Relaxed structures: Pnma YScO3(110) on R-3m GeSb2Te4(0001)

2 cells of YScO3(110) on 7 of GeSb2Te4(0001), with [001] along [41-50]; the film is strained by +4.0% and +0.2% in the plane and −1.3% along its normal. The learned potential PET-MAD placed the film on the substrate, for up to three pairs of terminations. DFT then relaxed up to 6 Å on each side of the interface, with the rest of the substrate held and the rest of the film rigid, and the same atoms of each slab alone.

The interface (14 Ge, 96 O, 28 Sb, 32 Sc, 56 Te and 32 Y atoms), relaxed in r2SCAN+rVV10:
258
Lattice="-2.1299 11.0674 0 -8.5197 -7.3783 0 0 0 60.48" pbc="T T F"
Te -8.518 -4.918 7.763
Te -6.388 -1.229 7.763
Te -2.128 -1.229 7.763
Te -8.518 2.46 7.763
Te -4.258 2.46 7.763
Te -6.388 6.149 7.763
Te -2.128 6.149 7.763
Sb -8.514 -2.457 9.463
Sb -4.254 -2.457 9.463
Sb -6.384 1.232 9.463
Sb -2.124 1.232 9.463
Sb -8.514 4.921 9.463
Sb -4.254 4.921 9.463
Sb -2.124 8.61 9.463
Te -8.518 -7.376 11.473
Te -6.388 -3.687 11.473
Te -8.518 0.002 11.473
Te -4.258 0.002 11.473
Te -6.388 3.691 11.473
Te -2.129 3.692 11.473
Te -4.259 7.381 11.473
Ge -8.52 -4.919 13.129
Ge -6.39 -1.23 13.129
Ge -2.13 -1.23 13.129
Ge -8.52 2.459 13.129
Ge -4.26 2.459 13.129
Ge -6.39 6.148 13.129
Ge -2.13 6.149 13.129
Te -8.52 -2.459 14.818
Te -4.26 -2.459 14.818
Te -6.39 1.23 14.818
Te -2.13 1.23 14.818
Te -8.52 4.919 14.818
Te -4.26 4.919 14.818
Te -2.13 8.608 14.818
Sb -6.39 -3.689 16.827
Sb -8.52 0 16.827
Sb -4.26 0 16.827
Sb 0 0 16.827
Sb -6.39 3.689 16.827
Sb -2.13 3.689 16.827
Sb -4.26 7.378 16.827
Te -8.52 -4.919 18.527
Te -6.39 -1.23 18.527
Te -2.13 -1.23 18.527
Te -8.52 2.459 18.527
Te -4.26 2.459 18.527
Te -6.39 6.148 18.527
Te -2.13 6.149 18.527
Te -8.52 -2.459 21.482
Te -4.26 -2.459 21.482
Te -6.39 1.23 21.482
Te -2.13 1.23 21.482
Te -8.52 4.919 21.482
Te -4.26 4.919 21.482
Te -2.13 8.608 21.482
Sb -6.39 -3.689 23.182
Sb -8.52 0 23.182
Sb -4.26 0 23.182
Sb 0 0 23.182
Sb -6.39 3.689 23.182
Sb -2.13 3.689 23.182
Sb -4.26 7.378 23.182
Te -8.52 -4.919 25.19
Te -6.39 -1.23 25.19
Te -2.13 -1.23 25.19
Te -8.52 2.459 25.19
Te -4.26 2.459 25.19
Te -6.39 6.148 25.19
Te -2.13 6.149 25.19
Ge -8.52 -2.459 26.879
Ge -4.26 -2.459 26.879
Ge -6.39 1.23 26.879
Ge -2.13 1.23 26.879
Ge -8.52 4.919 26.879
Ge -4.26 4.919 26.879
Ge -2.13 8.608 26.879
Te -8.52 -0.003 28.542
Te -4.274 0.04 28.548
Te -6.389 3.721 28.548
Te -2.122 3.654 28.533
Te -6.406 -3.673 28.593
Te -4.306 7.406 28.579
Te -2.137 11.053 28.565
Sb -2.139 6.037 30.437
Sb -2.129 -1.285 30.477
Sb -6.287 -1.245 30.511
Sb -8.494 -4.894 30.602
Sb -8.418 2.56 30.596
Sb -4.273 2.449 30.749
Sb -6.417 6.116 30.718
Te -2.125 8.545 32.004
Te -8.503 -2.385 32.148
Te -4.253 -2.457 32.333
Te -6.388 1.259 32.37
Te -2.151 1.265 32.359
Te -8.567 4.924 32.414
Te -4.262 4.951 32.357
O -7.543 -4.468 34.828
O -8.55 0.954 34.819
Y -1.18 3.474 34.766
O -0.258 0.235 34.907
O -1.287 5.572 34.993
Y -2.066 9.199 35.023
O -2.237 -1.71 35.287
O -3.381 3.799 35.284
Sc -6.319 -3.404 35.93
Sc -2.103 0.192 35.885
Sc -7.336 2.07 35.882
Sc -3.141 5.702 35.919
O -1.335 2.211 36.506
O -2.37 7.677 36.532
Y -7.711 -6.191 36.614
Y -8.75 -0.709 36.62
O -3.897 0.742 36.654
O -4.958 6.257 36.657
O -9.016 2.685 36.895
O -5.04 -2.162 36.968
O -6.157 3.349 36.999
O -5.851 -4.932 37.06
O -7.834 -2.808 37.121
O -6.901 0.586 37.065
Y -3.939 2.847 37.193
Y -4.982 8.37 37.162
O -1.16 -0.557 37.521
O -2.283 4.96 37.578
Sc -5.159 -0.299 37.928
Sc -6.25 5.242 37.926
Sc -0.914 3.483 38.178
Sc -1.979 8.985 38.208
O -8.084 -5.368 38.678
O -9.091 0.203 38.672
Y -6.299 -3.395 38.97
Y -7.354 2.116 38.955
O -2.524 2.433 38.993
O -3.583 7.964 38.994
O -3.54 -1.021 39.152
O -5.235 1.467 39.24
O -4.639 4.508 39.172
O -6.3 6.996 39.243
O -7.495 4.316 39.44
O -6.407 -1.205 39.455
Y -1.794 0.371 39.487
Y -2.891 5.883 39.517
O -9.043 -2.701 39.793
O -10.09 2.824 39.779
Sc -8.312 -0.825 40.337
Sc -4.053 2.866 40.336
Sc -9.377 4.709 40.337
Sc -5.117 8.4 40.336
O -6.525 -4.461 40.91
O -7.59 1.073 40.91
Y -5.276 -0.157 41.213
O -0.628 1.391 41.212
Y -6.341 5.377 41.213
O -1.693 6.924 41.212
O -1.765 -1.323 41.436
O -2.83 4.21 41.436
O -3.494 1.211 41.511
O -4.559 6.745 41.511
Y -9.187 -3.775 41.736
O -4.506 -2.225 41.744
Y -10.252 1.759 41.736
O -5.571 3.309 41.744
O -7.521 -1.786 42.052
O -8.586 3.748 42.052
Sc -6.13 -3.273 42.618
Sc -1.871 0.416 42.619
Sc -7.195 2.261 42.618
Sc -2.936 5.95 42.619
O -5.803 0.775 43.187
O -6.868 6.309 43.187
O -7.753 -4.321 43.497
O -8.819 1.212 43.497
Y -4.14 2.76 43.503
Y -5.205 8.294 43.503
O -1.312 5.161 43.73
O -2.377 10.694 43.73
O -1.976 2.155 43.804
O -3.041 7.688 43.804
Y -8.049 -0.855 44.025
O -3.11 -0.561 44.031
Y -9.114 4.679 44.025
O -4.175 4.973 44.031
O -5.732 -2.088 44.33
O -6.797 3.446 44.33
Sc -5.013 -0.19 44.904
Sc -0.754 3.501 44.903
Sc -6.077 5.344 44.904
Sc -1.819 9.035 44.903
O -4.291 1.708 45.477
O -5.356 7.242 45.477
O -6.913 0.181 45.78
Y -1.977 0.478 45.78
O -7.978 5.715 45.78
Y -3.042 6.012 45.78
O -8.051 -2.533 46.003
O -9.116 3.001 46.003
O -8.715 -5.532 46.078
O -9.78 0.001 46.078
Y -5.888 -3.14 46.303
Y -6.953 2.394 46.303
O -2.272 3.944 46.311
O -3.337 9.477 46.311
O -4.222 -1.151 46.619
O -5.287 4.383 46.619
Sc -8.156 -0.794 47.187
Sc -3.896 2.896 47.185
Sc -9.221 4.74 47.187
Sc -4.961 8.43 47.185
O -2.525 1.404 47.727
O -3.59 6.938 47.727
Y -0.793 3.427 48.03
Y -1.858 8.961 48.03
O -4.455 -3.697 48.067
O -5.52 1.836 48.067
O -6.545 -1.65 48.28
O -7.61 3.884 48.28
O -7.181 -4.586 48.354
O -8.246 0.947 48.354
O -9.422 -1.765 48.539
O -10.487 3.769 48.539
Y -4.827 -0.239 48.551
Y -5.892 5.294 48.551
O -2.439 -1.421 48.857
O -3.504 4.112 48.857
Sc -1.725 0.44 49.338
Sc -2.789 5.974 49.338
Sc -5.957 -3.316 49.588
Sc -7.021 2.218 49.588
O -1.024 2.337 49.966
O -2.089 7.87 49.966
Y -8.269 -0.873 50.354
O -3.587 0.886 50.446
Y -9.334 4.661 50.354
O -4.652 6.419 50.446
O -4.677 -1.851 50.471
O -6.436 0.441 50.544
O -5.742 3.682 50.471
O -7.501 5.975 50.544
O -7.526 -2.847 50.862
O -8.591 2.687 50.862
Y -3.546 3.194 50.925
Y -4.611 8.728 50.925
O -0.883 -0.589 51.045
O -1.947 4.945 51.045
Sc -8.989 -4.047 51.61
Sc -4.795 -0.26 51.598
Sc -10.054 1.487 51.61
Sc -5.86 5.274 51.598
O -8.115 -5.738 52.259
O -9.18 -0.204 52.259
O -2.166 2.599 52.575
O -3.23 8.133 52.575
O -3.266 -0.791 52.692
Y -1.567 0.584 52.71
O -4.331 4.743 52.692
Y -2.632 6.118 52.71

The strained slab of Pnma YScO3(110) alone (96 O, 32 Sc and 32 Y atoms), relaxed in r2SCAN+rVV10:
160
Lattice="-2.1299 11.0674 0 -8.5197 -7.3783 0 0 0 32" pbc="T T F"
O -7.536 -4.454 7.06
O -8.601 1.08 7.06
Y -1.098 3.585 7.076
Y -2.163 9.119 7.076
O -0.239 0.143 7.179
O -1.304 5.677 7.179
O -2.267 -1.708 7.512
O -3.332 3.826 7.512
Sc -6.322 -3.402 8.169
Sc -2.083 0.184 8.158
Sc -7.387 2.132 8.169
Sc -3.147 5.718 8.158
O -1.314 2.216 8.727
O -2.379 7.75 8.727
Y -7.705 -6.19 8.85
Y -8.77 -0.656 8.85
O -3.889 0.75 8.896
O -4.955 6.283 8.896
O -5.063 -2.147 9.222
O -6.128 3.387 9.222
O -5.853 -4.92 9.303
O -7.887 -2.793 9.298
O -6.918 0.614 9.303
O -8.952 2.741 9.298
Y -3.931 2.857 9.413
Y -4.996 8.391 9.413
O -1.195 -0.539 9.798
O -2.261 4.995 9.798
Sc -5.176 -0.273 10.171
Sc -6.241 5.261 10.171
Sc -0.915 3.493 10.426
Sc -1.98 9.027 10.426
O -8.072 -5.342 10.91
O -9.137 0.192 10.91
Y -6.305 -3.378 11.208
Y -7.37 2.155 11.208
O -2.529 2.452 11.223
O -3.594 7.986 11.223
O -3.565 -0.999 11.407
O -4.63 4.535 11.407
O -5.242 1.488 11.479
O -6.307 7.022 11.479
O -6.423 -1.187 11.691
Y -1.818 0.385 11.748
O -7.488 4.346 11.691
Y -2.883 5.919 11.748
O -9.036 -2.691 12.029
O -10.101 2.843 12.029
Sc -8.319 -0.805 12.576
Sc -4.06 2.887 12.575
Sc -9.384 4.729 12.576
Sc -5.125 8.42 12.575
O -6.533 -4.44 13.15
O -7.598 1.094 13.15
Y -5.283 -0.137 13.453
O -0.635 1.411 13.452
Y -6.348 5.397 13.453
O -1.7 6.945 13.452
O -1.772 -1.303 13.676
O -2.837 4.231 13.676
O -3.501 1.231 13.751
O -4.566 6.765 13.751
Y -9.194 -3.755 13.976
O -4.513 -2.205 13.984
Y -10.259 1.779 13.976
O -5.578 3.329 13.984
O -7.529 -1.766 14.292
O -8.594 3.768 14.292
Sc -6.137 -3.252 14.858
Sc -1.878 0.436 14.859
Sc -7.202 2.281 14.858
Sc -2.943 5.97 14.859
O -5.811 0.796 15.427
O -6.876 6.329 15.427
O -7.761 -4.301 15.736
O -8.826 1.233 15.736
Y -4.148 2.78 15.742
Y -5.213 8.314 15.742
O -1.983 2.175 16.044
O -1.32 5.181 15.97
O -3.048 7.709 16.044
O -2.385 10.715 15.97
Y -8.056 -0.834 16.264
O -3.118 -0.541 16.271
Y -9.121 4.7 16.264
O -4.183 4.993 16.271
O -5.74 -2.067 16.569
O -6.805 3.466 16.569
Sc -5.02 -0.17 17.143
Sc -0.761 3.521 17.142
Sc -6.085 5.364 17.143
Sc -1.826 9.055 17.142
O -4.298 1.728 17.717
O -5.364 7.262 17.717
O -6.921 0.201 18.019
Y -1.984 0.498 18.02
O -7.986 5.735 18.019
Y -3.049 6.032 18.02
O -8.058 -2.513 18.243
O -9.123 3.021 18.243
O -8.722 -5.512 18.318
O -9.787 0.022 18.318
Y -5.895 -3.12 18.543
Y -6.96 2.414 18.543
O -2.279 3.964 18.551
O -3.344 9.498 18.551
O -4.23 -1.131 18.859
O -5.295 4.403 18.859
Sc -8.164 -0.773 19.426
Sc -3.903 2.916 19.425
Sc -9.229 4.76 19.426
Sc -4.968 8.45 19.425
O -2.533 1.424 19.966
O -3.598 6.958 19.966
O -4.463 -3.677 20.307
O -5.528 1.857 20.307
Y -0.801 3.448 20.27
Y -1.866 8.982 20.27
O -6.553 -1.629 20.52
O -7.618 3.904 20.52
O -7.189 -4.566 20.594
O -8.254 0.968 20.594
O -9.429 -1.745 20.779
Y -4.834 -0.219 20.79
O -10.494 3.789 20.779
Y -5.899 5.315 20.79
O -2.447 -1.401 21.097
O -3.512 4.132 21.097
Sc -1.732 0.461 21.578
Sc -2.797 5.994 21.578
Sc -5.964 -3.295 21.828
Sc -7.029 2.239 21.828
O -1.031 2.357 22.206
O -2.096 7.891 22.206
Y -8.276 -0.853 22.594
Y -9.341 4.681 22.594
O -4.684 -1.831 22.71
O -3.594 0.906 22.686
O -5.749 3.703 22.71
O -4.659 6.44 22.686
O -6.443 0.462 22.783
O -7.508 5.995 22.783
O -7.534 -2.827 23.102
O -8.599 2.707 23.102
Y -3.554 3.214 23.164
Y -4.619 8.748 23.164
O -0.89 -0.568 23.285
O -1.955 4.965 23.285
Sc -8.996 -4.026 23.85
Sc -4.803 -0.24 23.837
Sc -10.061 1.507 23.85
Sc -5.868 5.294 23.837
O -8.122 -5.717 24.499
O -9.187 -0.183 24.499
O -2.173 2.62 24.814
O -3.238 8.153 24.814
O -3.273 -0.77 24.932
O -4.338 4.763 24.932
Y -1.574 0.604 24.95
Y -2.639 6.138 24.95

The interface (14 Ge, 96 O, 28 Sb, 32 Sc, 56 Te and 32 Y atoms), relaxed in r2SCAN+rVV10:
258
Lattice="-2.1299 11.0674 0 -8.5197 -7.3783 0 0 0 60.48" pbc="T T F"
Te -8.518 -4.918 7.694
Te -6.388 -1.229 7.694
Te -2.128 -1.229 7.694
Te -8.518 2.46 7.694
Te -4.258 2.46 7.694
Te -6.388 6.149 7.694
Te -2.128 6.149 7.694
Sb -8.514 -2.457 9.394
Sb -4.254 -2.457 9.394
Sb -6.384 1.232 9.394
Sb -2.124 1.232 9.394
Sb -8.514 4.921 9.394
Sb -4.254 4.921 9.394
Sb -2.124 8.61 9.394
Te -8.518 -7.376 11.404
Te -6.388 -3.687 11.404
Te -8.518 0.002 11.404
Te -4.258 0.002 11.404
Te -6.388 3.691 11.404
Te -2.129 3.692 11.404
Te -4.259 7.381 11.404
Ge -8.52 -4.919 13.06
Ge -6.39 -1.23 13.06
Ge -2.13 -1.23 13.06
Ge -8.52 2.459 13.06
Ge -4.26 2.459 13.06
Ge -6.39 6.148 13.06
Ge -2.13 6.149 13.06
Te -8.52 -2.459 14.749
Te -4.26 -2.459 14.749
Te -6.39 1.23 14.749
Te -2.13 1.23 14.749
Te -8.52 4.919 14.749
Te -4.26 4.919 14.749
Te -2.13 8.608 14.749
Sb -6.39 -3.689 16.758
Sb -8.52 0 16.758
Sb -4.26 0 16.758
Sb 0 0 16.758
Sb -6.39 3.689 16.758
Sb -2.13 3.689 16.758
Sb -4.26 7.378 16.758
Te -8.52 -4.919 18.458
Te -6.39 -1.23 18.458
Te -2.13 -1.23 18.458
Te -8.52 2.459 18.458
Te -4.26 2.459 18.458
Te -6.39 6.148 18.458
Te -2.13 6.149 18.458
Te -8.52 -2.459 21.413
Te -4.26 -2.459 21.413
Te -6.39 1.23 21.413
Te -2.13 1.23 21.413
Te -8.52 4.919 21.413
Te -4.26 4.919 21.413
Te -2.13 8.608 21.413
Sb -6.39 -3.689 23.113
Sb -8.52 0 23.113
Sb -4.26 0 23.113
Sb 0 0 23.113
Sb -6.39 3.689 23.113
Sb -2.13 3.689 23.113
Sb -4.26 7.378 23.113
Te -8.52 -4.919 25.121
Te -6.39 -1.23 25.121
Te -2.13 -1.23 25.121
Te -8.52 2.459 25.121
Te -4.26 2.459 25.121
Te -6.39 6.148 25.121
Te -2.13 6.149 25.121
Ge -8.52 -2.459 26.81
Ge -4.26 -2.459 26.81
Ge -6.39 1.23 26.81
Ge -2.13 1.23 26.81
Ge -8.52 4.919 26.81
Ge -4.26 4.919 26.81
Ge -2.13 8.608 26.81
Te -6.411 -3.715 28.425
Te -8.517 -0.013 28.521
Te -4.227 -0.001 28.496
Te -6.386 3.706 28.522
Te -2.089 3.701 28.461
Te -4.299 7.348 28.488
Te -2.144 11.027 28.481
Sb -6.319 -1.16 30.324
Sb -8.581 -4.893 30.541
Sb -4.24 2.541 30.472
Sb -8.62 2.582 30.485
Sb -2.131 6.169 30.533
Sb -6.343 6.202 30.551
Sb -2.067 -1.168 30.654
Te -6.352 1.248 31.949
Te -8.482 -2.443 32.097
Te -4.321 4.95 32.226
Te -4.228 -2.422 32.298
Te -2.136 1.24 32.296
Te -8.569 4.932 32.286
Te -2.089 8.604 32.279
O -3.075 3.064 34.247
O -7.378 -0.642 34.265
O -6.207 2.423 34.841
O -1.967 6.104 34.812
Y -5.602 0.313 34.857
Y -1.3 4.027 34.859
O -7.522 -3.977 35.012
O -3.283 -0.259 35.004
Sc -8.812 -0.422 35.53
Sc -4.527 3.258 35.533
Sc -7.733 -5.794 35.703
Sc -3.495 -2.091 35.685
O -9.79 3.263 36.025
O -5.537 6.97 36.029
O -5.239 -1.405 36.426
O -0.973 2.279 36.422
Y -7.621 2.836 36.511
Y -3.376 6.516 36.499
O -8.67 -2.086 36.75
O -7.279 0.616 36.798
O -4.398 1.617 36.772
O -3.019 4.303 36.802
Y -6.689 -3.041 36.857
Y -2.426 0.649 36.866
O -5.85 4.105 36.976
O -1.612 7.781 36.983
O -6.348 -5.451 37.13
O -2.093 -1.746 37.115
Sc -6.404 5.951 37.693
Sc -2.148 9.635 37.69
Sc -5.522 0.226 37.901
Sc -1.264 3.911 37.899
O -8.749 2.481 38.455
O -4.489 6.183 38.454
O -4.982 -3.356 38.608
O -0.719 0.332 38.608
Y -8.721 -0.124 38.708
Y -4.46 3.561 38.706
O -7.93 -3.817 38.89
O -3.671 -0.129 38.894
O -6.636 -0.986 39.096
O -2.374 2.7 39.096
Y -7.3 -5.978 39.22
Y -3.037 -2.291 39.213
O -5.834 1.818 39.222
O -1.571 5.506 39.223
O -6.947 4.678 39.485
O -2.69 8.37 39.488
Sc -6.465 -2.816 40.095
Sc -2.205 0.873 40.095
Sc -7.528 2.719 40.096
Sc -3.269 6.408 40.096
O -8.136 0.781 40.67
O -3.876 4.47 40.67
Y -5.556 0.316 40.973
O -9.252 3.603 40.972
Y -1.296 4.005 40.973
O -4.992 7.292 40.972
O -6.336 -4.628 41.196
O -2.076 -0.939 41.196
O -5.003 -1.861 41.27
O -0.743 1.828 41.27
O -7.932 -2.224 41.503
O -3.672 1.465 41.503
Y -6.391 5.578 41.495
Y -2.132 9.267 41.495
O -6.313 2.985 41.812
O -2.053 6.674 41.812
Sc -7.495 -5.929 42.379
Sc -3.235 -2.24 42.379
Sc -8.56 -0.397 42.378
Sc -4.3 3.293 42.378
O -6.548 -0.09 42.947
O -2.288 3.599 42.947
Y -6.469 -2.678 43.262
Y -2.209 1.011 43.262
O -9.187 1.432 43.256
O -4.927 5.121 43.256
O -7.862 4.754 43.489
O -3.602 8.443 43.489
O -4.394 -3.541 43.564
O -0.134 0.148 43.564
O -7.865 -4.395 43.79
O -3.605 -0.706 43.79
Y -7.303 2.58 43.784
Y -3.044 6.269 43.784
O -8.981 -1.574 44.089
O -4.721 2.116 44.089
Sc -5.329 0.179 44.663
Sc -1.069 3.869 44.663
Sc -6.396 5.712 44.662
Sc -2.136 9.401 44.662
O -5.936 -1.758 45.237
O -1.677 1.931 45.237
Y -7.617 -5.913 45.54
Y -3.357 -2.223 45.54
O -7.052 1.064 45.539
O -2.792 4.753 45.539
O -9.193 2.978 45.838
O -6.267 3.9 45.763
O -4.933 6.667 45.838
O -2.007 7.589 45.763
O -5.733 -4.764 46.07
O -1.473 -1.075 46.07
Y -8.452 -0.65 46.062
Y -4.192 3.039 46.062
O -8.374 -3.243 46.379
O -4.114 0.446 46.379
Sc -6.361 -2.936 46.945
Sc -2.101 0.753 46.945
Sc -7.426 2.598 46.946
Sc -3.166 6.287 46.946
O -8.585 -6.335 47.541
O -4.325 -2.646 47.541
O -7.009 -1.12 47.811
O -2.749 2.569 47.811
Y -6.407 5.92 47.812
Y -2.147 9.61 47.812
O -5.638 2.176 47.937
O -1.378 5.865 47.937
O -8.622 1.296 48.151
O -4.362 4.985 48.151
Y -5.103 -0.003 48.35
Y -0.843 3.686 48.35
O -7.739 4.161 48.444
O -3.479 7.85 48.444
O -6.765 -4.094 48.592
O -2.506 -0.405 48.592
Sc -8.54 -0.59 49.139
Sc -4.28 3.1 49.139
Sc -7.274 -5.96 49.333
Sc -3.014 -2.271 49.333
O -10.004 3.092 49.879
O -5.744 6.782 49.879
O -4.763 -1.471 50.071
O -0.503 2.218 50.071
Y -7.691 2.398 50.205
Y -3.431 6.087 50.205
O -8.408 -2.365 50.261
O -7.007 0.327 50.282
O -4.148 1.324 50.261
O -2.748 4.016 50.282
Y -6.284 -3.023 50.555
Y -2.024 0.666 50.555
O -5.852 3.573 50.6
O -1.592 7.263 50.6
O -6.146 -5.235 51.038
O -1.886 -1.546 51.038
Sc -6.307 5.428 51.244
Sc -2.047 9.117 51.244
Sc -5.416 -0.03 51.557
Sc -1.157 3.659 51.557
O -8.796 1.687 52.058
O -4.537 5.376 52.058
Y -8.474 -0.694 52.206
Y -4.214 2.996 52.206
O -6.486 -1.582 52.253
O -2.226 2.107 52.253
O -5.419 1.424 52.808
O -1.159 5.114 52.808

The strained slab of Pnma YScO3(110) alone (96 O, 32 Sc and 32 Y atoms), relaxed in r2SCAN+rVV10:
160
Lattice="-2.1299 11.0674 0 -8.5197 -7.3783 0 0 0 32" pbc="T T F"
O -7.317 -0.668 6.745
O -3.056 3.02 6.747
Y -5.587 0.312 7.313
O -6.197 2.395 7.279
Y -1.325 4.001 7.313
O -1.938 6.084 7.278
O -7.554 -4.036 7.471
O -3.295 -0.345 7.472
Sc -8.772 -0.448 7.974
Sc -4.511 3.241 7.975
Sc -7.758 -5.793 8.285
Sc -3.499 -2.103 8.285
O -9.762 3.266 8.491
O -5.504 6.955 8.491
O -5.259 -1.398 8.936
O -0.999 2.292 8.936
Y -7.595 2.81 8.972
Y -3.336 6.5 8.971
O -8.656 -2.089 9.233
O -4.396 1.602 9.236
Y -6.696 -3.042 9.329
O -7.265 0.61 9.274
Y -2.437 0.648 9.329
O -3.006 4.3 9.275
O -5.849 4.1 9.445
O -1.59 7.788 9.445
O -6.343 -5.42 9.649
O -2.082 -1.731 9.648
Sc -6.383 5.949 10.181
Sc -2.123 9.637 10.181
Sc -5.519 0.229 10.382
Sc -1.259 3.919 10.382
O -8.728 2.477 10.932
O -4.469 6.171 10.932
O -4.954 -3.34 11.078
O -0.693 0.349 11.078
Y -8.707 -0.118 11.18
Y -4.447 3.569 11.18
O -7.92 -3.804 11.38
O -3.659 -0.115 11.38
O -6.624 -0.977 11.592
O -2.364 2.712 11.592
Y -7.284 -5.961 11.725
Y -3.024 -2.273 11.725
O -5.82 1.828 11.704
O -1.561 5.517 11.704
O -6.931 4.689 11.972
O -2.671 8.378 11.972
Sc -6.451 -2.81 12.578
Sc -2.191 0.88 12.578
Sc -7.514 2.725 12.579
Sc -3.254 6.414 12.579
O -8.121 0.787 13.153
O -3.861 4.477 13.153
Y -5.542 0.322 13.456
O -9.237 3.609 13.455
Y -1.282 4.011 13.456
O -4.977 7.298 13.455
O -6.321 -4.622 13.679
O -2.062 -0.933 13.679
O -4.988 -1.855 13.754
O -0.728 1.834 13.754
O -7.917 -2.218 13.987
O -3.657 1.471 13.987
Y -6.377 5.585 13.979
Y -2.117 9.274 13.979
O -6.298 2.991 14.295
O -2.039 6.681 14.295
Sc -7.48 -5.923 14.862
Sc -3.221 -2.234 14.862
Sc -8.545 -0.39 14.861
Sc -4.285 3.299 14.861
O -6.533 -0.084 15.43
O -2.273 3.605 15.43
Y -6.454 -2.672 15.745
Y -2.194 1.017 15.745
O -9.172 1.438 15.739
O -4.912 5.127 15.739
O -4.379 -3.535 16.047
O -0.119 0.154 16.047
O -7.847 4.76 15.973
O -3.587 8.449 15.973
O -7.85 -4.389 16.274
O -3.59 -0.7 16.274
Y -7.289 2.586 16.267
Y -3.029 6.275 16.267
O -8.966 -1.567 16.572
O -4.706 2.122 16.572
Sc -5.314 0.186 17.146
Sc -1.055 3.875 17.146
Sc -6.381 5.718 17.145
Sc -2.121 9.407 17.145
O -5.922 -1.752 17.72
O -1.662 1.937 17.72
Y -7.602 -5.906 18.023
Y -3.342 -2.217 18.023
O -7.037 1.07 18.022
O -2.778 4.759 18.022
O -6.252 3.906 18.246
O -1.992 7.595 18.246
O -9.178 2.984 18.321
O -4.918 6.673 18.321
Y -8.437 -0.644 18.546
Y -4.177 3.045 18.546
O -5.718 -4.758 18.554
O -1.458 -1.069 18.554
O -8.359 -3.237 18.862
O -4.099 0.452 18.862
Sc -6.346 -2.93 19.428
Sc -2.086 0.759 19.428
Sc -7.411 2.605 19.429
Sc -3.151 6.294 19.429
O -8.57 -6.329 20.024
O -4.311 -2.64 20.024
O -6.994 -1.114 20.294
O -2.734 2.575 20.294
Y -6.393 5.927 20.295
Y -2.133 9.616 20.295
O -5.623 2.182 20.42
O -1.364 5.871 20.42
O -8.607 1.302 20.635
O -4.347 4.992 20.635
Y -5.088 0.004 20.833
Y -0.828 3.693 20.833
O -7.724 4.168 20.927
O -3.464 7.857 20.927
O -6.751 -4.088 21.075
O -2.491 -0.398 21.075
Sc -8.525 -0.583 21.622
Sc -4.266 3.106 21.622
Sc -7.259 -5.954 21.816
Sc -2.999 -2.264 21.816
O -9.989 3.099 22.362
O -5.729 6.788 22.362
O -4.749 -1.465 22.554
O -0.489 2.224 22.554
O -8.393 -2.359 22.745
O -4.133 1.33 22.745
Y -7.676 2.405 22.688
Y -3.416 6.094 22.688
O -6.993 0.333 22.765
O -2.733 4.022 22.765
Y -6.269 -3.017 23.038
Y -2.009 0.672 23.038
O -5.837 3.58 23.084
O -1.577 7.269 23.084
O -6.131 -5.229 23.522
O -1.871 -1.54 23.522
Sc -6.293 5.434 23.727
Sc -2.033 9.123 23.727
Sc -5.402 -0.024 24.04
Sc -1.142 3.665 24.04
O -8.782 1.693 24.541
O -4.522 5.383 24.541
O -6.471 -1.576 24.737
Y -8.459 -0.687 24.69
O -2.211 2.113 24.737
Y -4.199 3.002 24.69
O -5.405 1.431 25.291
O -1.145 5.12 25.291
